Relaxed surfaces of GaAlAs2 (R3m)

Miller indices refer to the conventional cell with roughly a = 4.0 Å, c = 19.5 Å. A slab's termination, or an adsorbate's site, needn't be the most stable one. Unless it was free, the lattice is the bulk crystal's, which may come from another functional.

A (11-20) slab (7 Al, 14 As and 7 Ga atoms), relaxed in r2SCAN+rVV10:
28
Lattice="6.9275 0 0 -2.3098 6.532 0 0 0 25.9403" pbc="T T F"
As 2.375 0.765 6.733
As 4.7 4.033 6.743
Al 2.581 3.073 7.424
Ga -2.042 6.343 7.422
Al 3.373 0.062 8.869
Ga 5.69 3.322 8.892
As 5.691 0.87 8.988
As 1.077 4.142 8.98
As 2.265 0.854 10.942
Ga 6.874 0.042 10.991
Al 2.238 3.309 10.986
As 4.561 4.118 10.951
Al 3.389 0.049 12.97
As 5.704 0.864 12.97
Ga 5.704 3.315 12.97
As 1.084 4.134 12.97
Ga 6.874 0.042 14.95
As 2.265 0.854 14.999
Al 2.238 3.309 14.954
As 4.561 4.118 14.989
As 5.691 0.87 16.952
Ga 5.69 3.322 17.049
As 1.077 4.142 16.96
Al 3.373 0.062 17.072
Al 2.581 3.073 18.516
Ga -2.042 6.343 18.519
As 2.375 0.765 19.208
As 4.7 4.033 19.197

A (01-18) slab (7 Al, 14 As and 7 Ga atoms), relaxed in r2SCAN+rVV10 with the first 12 atoms held:
28
Lattice="4.0001 0 0 0 11.3134 0 0 0 25.947" pbc="T T F"
As 0 1.411 10.973
Ga 2 2.829 10.978
As 0 7.071 10.977
Al 2 8.48 10.97
Ga 0 0 12.977
As 2 4.242 12.977
Al 0 5.651 12.97
As 2 9.896 12.973
As 0 1.414 14.977
Al 2 2.822 14.969
As 0 7.067 14.973
Ga 2 8.485 14.977
As 0 1.271 6.764
As 0 6.908 6.758
Al 2 2.432 7.434
Ga 2 8.094 7.425
Al 0 0.045 8.895
Ga 0 5.701 8.916
As 2 4.28 8.985
As 2 9.936 8.991
Al 0 0.034 17.037
As 2 4.282 16.952
Ga 0 5.708 17.05
As 2 9.928 16.975
Ga 2 2.44 18.509
Al 2 8.08 18.532
As 0 1.262 19.18
As 0 6.907 19.202

A (10-11) slab (10 Al, 20 As and 10 Ga atoms), relaxed in r2SCAN+rVV10 with the first 16 atoms held:
40
Lattice="6.9275 0 0 2.3098 7.6595 0 0 0 29.7162" pbc="T T F"
As 3.467 1.043 12.086
As 4.622 4.873 12.086
Ga 1.159 1.74 12.512
Ga 2.314 5.569 12.512
As 6.926 0 13.793
As 8.081 3.83 13.793
Al 4.613 0.698 14.22
Al 5.768 4.528 14.22
As 4.622 2.784 15.497
As 5.777 6.614 15.497
Ga 2.314 3.48 15.924
Ga 3.468 7.31 15.924
As 1.153 1.741 17.204
As 2.308 5.571 17.204
Al 5.768 2.439 17.631
Al 6.923 6.268 17.631
As 6.087 1.041 6.791
As 6.794 3.465 6.816
Al 3.92 1.046 7.833
Al 4.96 4.63 7.838
As 4.673 6.955 8.551
As 3.287 3.173 8.737
Ga 6.893 0.111 8.975
Ga 7.848 3.808 9.065
As 8.085 5.95 10.264
As 6.902 2.06 10.44
Al 5.774 6.625 10.804
Al 4.586 2.786 10.851
As 4.689 0.678 18.933
As 5.821 4.509 18.904
Ga 2.348 1.394 19.302
Ga 3.518 5.181 19.329
As 3.494 7.28 20.549
As 2.271 3.505 20.574
Al 5.851 0.341 21.193
Al 6.857 4.194 21.154
Ga 3.681 2.282 22.136
Ga 5.304 7.554 22.149
As 6 2.396 22.546
As 7.171 6.175 22.533

A (01-15) slab (6 Al, 12 As and 6 Ga atoms), relaxed in r2SCAN+rVV10 with the first 8 atoms held:
24
Lattice="4.0001 0 0 2.0001 8.7173 0 0 0 28.542" pbc="T T F"
Al 4 2.747 12.161
As 2 1.377 12.491
Ga 2 5.965 13.465
As 4 4.585 13.786
Al 2 0.452 14.756
As 2 7.8 15.087
Ga 4 3.671 16.06
As 2 2.29 16.381
As 1.998 5.711 6.99
Al 3.998 6.917 7.495
As 2 0.42 8.498
Ga 4 1.705 8.704
Al 2 5.103 9.378
As 4 3.744 9.884
Ga 4.001 8.238 10.922
As 2.001 6.84 11.12
Al 2 6.831 17.358
As 3.999 5.462 17.704
Ga 2.001 1.486 18.768
As 4 0.025 18.894
Al 4 4.484 20.034
As 2 3.086 20.53
Ga 1.998 7.272 20.819
As 3.998 6.291 21.742

A (01-15) slab (6 Al, 12 As and 6 Ga atoms), relaxed in r2SCAN+rVV10 with the first 8 atoms held:
24
Lattice="4.0001 0 0 2.0001 8.7173 0 0 0 28.542" pbc="T T F"
Al 4 2.747 12.161
As 2 1.377 12.491
Ga 2 5.965 13.465
As 4 4.585 13.786
Al 2 0.452 14.756
As 2 7.8 15.087
Ga 4 3.671 16.06
As 2 2.29 16.381
As 2 5.734 7.045
Al 4 6.998 7.464
As 2 0.462 8.52
Ga 4 1.801 8.451
Al 2 5.081 9.427
As 4 3.726 9.881
Ga 4 8.251 10.916
As 2 6.852 11.135
Al 2 6.833 17.361
As 4 5.462 17.705
Ga 2 1.472 18.764
As 4 0.027 18.894
Al 4 4.49 20.054
As 2 3.118 20.488
Ga 2 7.276 20.826
As 4 6.308 21.754
